Relaxed structures from a DFT study of CH2CH adsorbed on Ru/Si-terminated CsCl-type RuSi(110)

They can include metastable forms and reference structures, such as a clean host or a free molecule. Learned potentials proposed many of the starting structures, and made any amorphous part.

A slab (C2H3Ru32Si32), relaxed in rev-vdW-DF2 with the first 32 atoms held:
69
Lattice="10.1525 0 0 -3.3842 9.5719 0 0 0 22.5" pbc="T T F"
Ru 0.846 1.196 6
Si 3.384 1.196 6
Ru 5.922 1.196 6
Si 8.46 1.196 6
Si 0 3.59 6
Ru 2.538 3.59 6
Si 5.076 3.59 6
Ru 7.614 3.59 6
Ru -0.846 5.982 6
Si 1.692 5.982 6
Ru 4.23 5.982 6
Si 6.768 5.982 6
Si -1.692 8.375 6
Ru 0.846 8.375 6
Si 3.384 8.375 6
Ru 5.922 8.375 6
Si 0 0 8.072
Ru 2.538 0 8.072
Si 5.076 0 8.072
Ru 7.614 0 8.072
Ru -0.846 2.393 8.072
Si 1.692 2.393 8.072
Ru 4.23 2.393 8.072
Si 6.768 2.393 8.072
Si -1.692 4.786 8.072
Ru 0.846 4.786 8.072
Si 3.384 4.786 8.072
Ru 5.922 4.786 8.072
Ru -2.538 7.179 8.072
Si 0 7.179 8.072
Ru 2.538 7.179 8.072
Si 5.076 7.179 8.072
Ru 0.849 1.19 10.081
Ru 5.928 1.205 10.08
Ru 2.536 3.604 10.093
Ru -0.837 5.955 10.145
Ru 4.215 6 10.083
Ru 0.842 8.371 10.082
Ru 5.905 8.387 10.083
Si 3.387 1.193 10.178
Si 8.464 1.19 10.184
Si 0.003 3.576 10.175
Si 5.07 3.594 10.163
Ru 7.645 3.598 10.168
Si 1.698 5.981 10.194
Si 6.738 6.003 10.173
Si -1.694 8.382 10.159
Si 3.381 8.38 10.175
Ru 7.591 0.018 12.123
Ru 4.256 2.393 12.118
Ru 5.844 4.79 12.117
Ru -2.559 7.247 12.111
Ru 2.518 7.2 12.123
Ru -0.836 9.548 12.125
Si 5.07 0.011 12.247
Ru -0.699 2.312 12.158
Si 1.79 2.335 12.229
Si 6.775 2.393 12.216
Ru 0.935 4.691 12.207
Si -0.003 7.154 12.199
Si 5.07 7.186 12.25
Si 10.15 0 12.318
Si 3.368 4.775 12.327
Si 8.23 4.953 12.351
C -0.75 4.152 13.548
H -0.957 3.064 13.906
C 0.257 4.78 14.332
H 0.122 5.812 14.666
H 0.863 4.16 15

A slab (C2H3Ru32Si32), relaxed in rev-vdW-DF2 with the first 32 atoms held:
69
Lattice="10.1525 0 0 -3.3842 9.5719 0 0 0 22.5" pbc="T T F"
Ru 0.846 1.196 6
Si 3.384 1.196 6
Ru 5.922 1.196 6
Si 8.46 1.196 6
Si 0 3.59 6
Ru 2.538 3.59 6
Si 5.076 3.59 6
Ru 7.614 3.59 6
Ru -0.846 5.982 6
Si 1.692 5.982 6
Ru 4.23 5.982 6
Si 6.768 5.982 6
Si -1.692 8.375 6
Ru 0.846 8.375 6
Si 3.384 8.375 6
Ru 5.922 8.375 6
Si 0 0 8.072
Ru 2.538 0 8.072
Si 5.076 0 8.072
Ru 7.614 0 8.072
Ru -0.846 2.393 8.072
Si 1.692 2.393 8.072
Ru 4.23 2.393 8.072
Si 6.768 2.393 8.072
Si -1.692 4.786 8.072
Ru 0.846 4.786 8.072
Si 3.384 4.786 8.072
Ru 5.922 4.786 8.072
Ru -2.538 7.179 8.072
Si 0 7.179 8.072
Ru 2.538 7.179 8.072
Si 5.076 7.179 8.072
Ru 0.805 1.206 10.107
Ru 5.922 1.188 10.099
Ru 2.553 3.589 10.059
Ru 7.631 3.557 10.113
Ru -0.86 5.97 10.083
Ru 4.225 5.992 10.078
Ru 0.847 8.366 10.074
Ru 5.922 8.364 10.091
Si 3.376 1.212 10.19
Si 8.451 1.198 10.203
Si 0.026 3.579 10.217
Si 5.068 3.589 10.175
Si 1.706 5.992 10.163
Si 6.758 5.987 10.179
Si -1.687 8.368 10.173
Si 3.39 8.379 10.177
Ru 2.546 -0.001 12.103
Ru 4.235 2.401 12.144
Ru 0.895 4.826 12.093
Ru 5.886 4.79 12.112
Ru -2.532 7.173 12.132
Ru 2.546 7.207 12.122
Ru 4.25 9.562 12.133
Si 8.409 4.81 12.189
Si -3.377 9.57 12.162
Si 5.078 0.004 12.258
Si 6.775 2.406 12.292
Ru -0.848 2.494 12.254
Si 3.361 4.772 12.286
Si 0.006 7.189 12.283
Si 5.067 7.162 12.282
Si 1.775 2.412 12.668
C 0.519 2.1 14.045
C -0.469 3.017 14.444
H 0.458 1.091 14.472
H -0.249 4.089 14.474
H 8.895 2.694 15.131

A slab (C2H3Ru32Si32), relaxed in rev-vdW-DF2 with the first 32 atoms held:
69
Lattice="10.1525 0 0 -3.3842 9.5719 0 0 0 22.5" pbc="T T F"
Ru 0.846 1.196 6
Si 3.384 1.196 6
Ru 5.922 1.196 6
Si 8.46 1.196 6
Si 0 3.59 6
Ru 2.538 3.59 6
Si 5.076 3.59 6
Ru 7.614 3.59 6
Ru -0.846 5.982 6
Si 1.692 5.982 6
Ru 4.23 5.982 6
Si 6.768 5.982 6
Si -1.692 8.375 6
Ru 0.846 8.375 6
Si 3.384 8.375 6
Ru 5.922 8.375 6
Si 0 0 8.072
Ru 2.538 0 8.072
Si 5.076 0 8.072
Ru 7.614 0 8.072
Ru -0.846 2.393 8.072
Si 1.692 2.393 8.072
Ru 4.23 2.393 8.072
Si 6.768 2.393 8.072
Si -1.692 4.786 8.072
Ru 0.846 4.786 8.072
Si 3.384 4.786 8.072
Ru 5.922 4.786 8.072
Ru -2.538 7.179 8.072
Si 0 7.179 8.072
Ru 2.538 7.179 8.072
Si 5.076 7.179 8.072
Ru 0.857 1.197 10.093
Ru 5.887 1.221 10.128
Ru 2.555 3.581 10.112
Ru 7.615 3.603 10.1
Ru -0.851 5.995 10.082
Ru 4.263 5.965 10.123
Ru 0.847 8.388 10.095
Ru 5.924 8.375 10.085
Si 3.369 1.194 10.199
Si 8.47 1.185 10.184
Si -0.006 3.587 10.174
Si 5.096 3.599 10.208
Si 1.667 6 10.178
Si 6.787 6.006 10.151
Si -1.691 8.378 10.18
Si 3.384 8.371 10.18
Ru -0.808 2.376 12.128
Ru 0.778 4.782 12.117
Ru 2.544 7.183 12.127
Ru 7.59 7.166 12.117
Ru 4.221 9.539 12.122
Ru -0.843 9.561 12.134
Si 6.855 2.34 12.186
Ru 5.961 4.706 12.231
Si 3.244 4.823 12.167
Si 5.08 0.021 12.289
Si 1.706 2.397 12.28
Ru 4.228 2.475 12.253
Si 8.427 4.76 12.329
Si 5.055 7.117 12.313
Si -0.002 7.166 12.261
Si 6.753 9.562 12.253
C 4.756 4.078 13.835
H 4.01 4.753 14.306
C 4.764 2.776 14.414
H 5.714 2.268 14.605
H 3.971 2.511 15.123
